Relaxed surfaces of SrGd2O4 (Pnma)

Miller indices refer to the conventional cell with roughly a = 10.1 Å, b = 3.5 Å, c = 12.0 Å. A slab's termination, or an adsorbate's site, needn't be the most stable one. Unless it was free, the lattice is the bulk crystal's, which may come from another functional.

A (001) slab (8 Gd, 16 O and 4 Sr atoms), relaxed in r2SCAN:
28
Lattice="3.4697 0 0 0 10.1304 0 0 0 26.6355" pbc="T T F"
O 0.867 9.93 8.023
O 2.602 2.933 8.564
Sr 0.867 7.738 8.757
Gd 2.602 0.741 8.971
Gd 0.867 4.219 8.957
O 2.602 5.895 9.04
O 2.602 8.646 10.341
O 0.867 1.261 10.685
O 0.867 4.46 11.107
Gd 2.602 6.047 11.586
Gd 0.867 9.425 11.828
Sr 2.602 2.609 12.005
O 0.867 7.219 12.57
O 2.602 9.934 13.144
O 2.602 4.868 13.491
O 0.867 2.154 14.065
Sr 2.602 7.674 14.63
Gd 0.867 4.36 14.807
Gd 2.602 0.981 15.05
O 0.867 9.525 15.529
O 0.867 6.326 15.95
O 2.602 3.58 16.294
O 2.602 0.829 17.596
Gd 2.602 5.806 17.664
Gd 0.867 9.284 17.678
Sr 0.867 2.673 17.879
O 2.602 7.998 18.072
O 0.867 4.865 18.612

A (100) slab (16 Gd, 32 O and 8 Sr atoms), relaxed in r2SCAN:
56
Lattice="3.4697 0 0 0 12.0545 0 0 0 35.646" pbc="T T F"
Sr 0.867 7.938 7.938
O 2.602 9.669 8.114
O 2.602 6.256 8.782
Gd 0.867 10.72 9.349
O 0.867 0.854 9.515
Gd 0.867 4.705 9.518
O 2.602 3.552 10.147
O 0.867 8.556 10.336
Gd 2.602 1.343 10.819
Gd 2.602 7.388 11.04
O 2.602 11.04 10.951
O 0.867 5.751 11.43
O 0.867 2.182 12.346
Sr 2.602 4.133 12.745
Sr 0.867 10.301 12.74
O 2.602 8.167 13.123
O 2.602 11.794 13.989
Gd 0.867 1.34 14.453
O 0.867 5.096 14.514
Gd 0.867 7.39 14.518
O 2.602 2.615 15.115
O 0.867 9.453 15.427
Gd 2.602 4.679 16.082
O 2.602 6.98 16.051
Gd 2.602 10.72 16.064
O 0.867 0.251 16.585
O 0.867 3.869 17.427
Sr 2.602 1.802 17.765
Sr 0.867 7.83 17.881
O 2.602 9.896 18.22
O 2.602 6.286 19.064
O 0.867 0.961 19.595
Gd 0.867 4.7 19.583
Gd 0.867 10.714 19.561
O 2.602 3.434 20.219
O 0.867 8.651 20.531
Gd 2.602 1.373 21.128
O 2.602 11.133 21.131
Gd 2.602 7.378 21.194
O 0.867 5.777 21.657
O 0.867 2.156 22.521
Sr 2.602 4.289 22.908
Sr 0.867 10.177 22.9
O 2.602 8.227 23.3
O 2.602 11.802 24.214
Gd 0.867 1.383 24.605
O 0.867 5.037 24.697
Gd 0.867 7.393 24.829
O 2.602 2.554 25.306
O 0.867 9.603 25.497
O 2.602 6.905 26.134
Gd 2.602 10.756 26.126
Gd 2.602 4.717 26.297
O 0.867 0.253 26.862
O 0.867 3.665 27.532
Sr 2.602 1.935 27.706

A (302) slab (32 Gd, 64 O and 16 Sr atoms), relaxed in r2SCAN with the first 44 atoms held:
112
Lattice="3.4697 0 0 0 41.4524 0 0 0 27.2106" pbc="T T F"
O 0.867 24.348 11.701
Gd 2.602 2.021 12.042
Sr 0.867 5.588 11.999
O 0.867 21.283 12.015
Gd 2.602 22.695 11.981
Sr 2.602 26.307 11.986
Gd 0.867 8.939 12.06
Gd 0.867 29.691 12.136
Gd 2.602 32.794 12.129
Gd 2.602 12.094 12.205
Gd 0.867 19.012 12.223
O 2.602 41.202 12.25
Sr 2.602 15.445 12.266
Sr 0.867 36.178 12.279
Gd 0.867 39.79 12.284
O 2.602 38.137 12.563
O 0.867 13.477 12.965
O 2.602 10.042 13.242
O 2.602 28.924 13.322
O 0.867 17.057 13.431
O 0.867 31.693 13.393
O 0.867 1.947 13.619
O 2.602 34.554 13.592
O 2.602 4.808 13.818
O 2.602 19.444 13.78
O 0.867 7.577 13.888
O 0.867 26.459 13.969
O 2.602 23.024 14.245
O 0.867 39.816 14.647
Sr 2.602 0.323 14.932
Sr 0.867 21.056 14.945
Gd 2.602 38.163 14.927
Gd 2.602 17.489 14.988
Gd 0.867 24.407 15.006
O 0.867 36.751 14.961
Gd 0.867 3.707 15.082
Gd 2.602 6.81 15.074
Sr 0.867 10.194 15.224
Gd 0.867 13.806 15.23
O 2.602 15.218 15.196
Gd 2.602 27.562 15.15
Sr 2.602 30.913 15.212
Gd 0.867 34.48 15.169
O 2.602 12.153 15.509
O 2.602 15.395 8.186
O 2.602 33.772 8.183
O 0.867 18.636 8.309
O 2.602 2.363 8.363
O 0.867 37.041 8.406
O 0.867 29.554 8.457
Sr 2.602 31.527 8.746
O 0.867 8.946 8.884
O 0.867 5.856 8.996
Gd 2.602 17.507 8.996
Gd 0.867 34.832 9.014
Gd 2.602 7.198 9.063
Gd 0.867 3.405 9.205
Gd 0.867 14.467 9.182
O 2.602 25.823 9.236
Sr 2.602 10.646 9.252
Gd 2.602 28.367 9.329
Sr 2.602 0.144 9.445
Sr 0.867 20.7 9.435
Gd 2.602 37.894 9.416
Gd 0.867 24.473 9.452
O 2.602 22.749 9.579
O 0.867 39.598 9.936
O 2.602 13.153 10.116
O 0.867 16.206 10.516
O 2.602 35.934 10.481
O 0.867 1.506 10.579
O 2.602 19.186 10.689
O 0.867 33.174 10.746
O 0.867 27.751 10.818
O 2.602 30.396 10.832
O 2.602 4.021 10.919
O 0.867 10.974 11.083
O 2.602 7.598 11.235
O 0.867 28.906 15.982
O 2.602 25.526 16.129
O 2.602 2.98 16.233
O 2.602 8.736 16.336
O 0.867 32.488 16.289
O 0.867 5.89 16.469
O 0.867 17.322 16.522
O 2.602 34.996 16.625
O 2.602 20.302 16.695
O 0.867 0.5 16.819
O 0.867 23.354 17.096
O 2.602 38.362 17.316
O 0.867 13.77 17.631
Gd 2.602 12.053 17.758
Sr 2.602 15.812 17.776
Sr 0.867 36.353 17.769
Gd 0.867 40.04 17.894
Gd 0.867 8.222 17.965
O 0.867 10.708 17.973
Gd 2.602 22.041 18.029
Sr 0.867 25.856 17.958
Gd 2.602 33.092 18.003
Gd 2.602 1.659 18.121
Gd 0.867 29.302 18.15
Sr 2.602 4.879 18.205
Gd 0.867 19.002 18.216
O 2.602 30.652 18.21
O 2.602 27.559 18.331
O 0.867 3.061 18.699
O 2.602 7.25 18.843
O 0.867 34.138 18.844
O 2.602 17.874 18.902
O 2.602 40.954 18.887
O 0.867 21.113 19.025
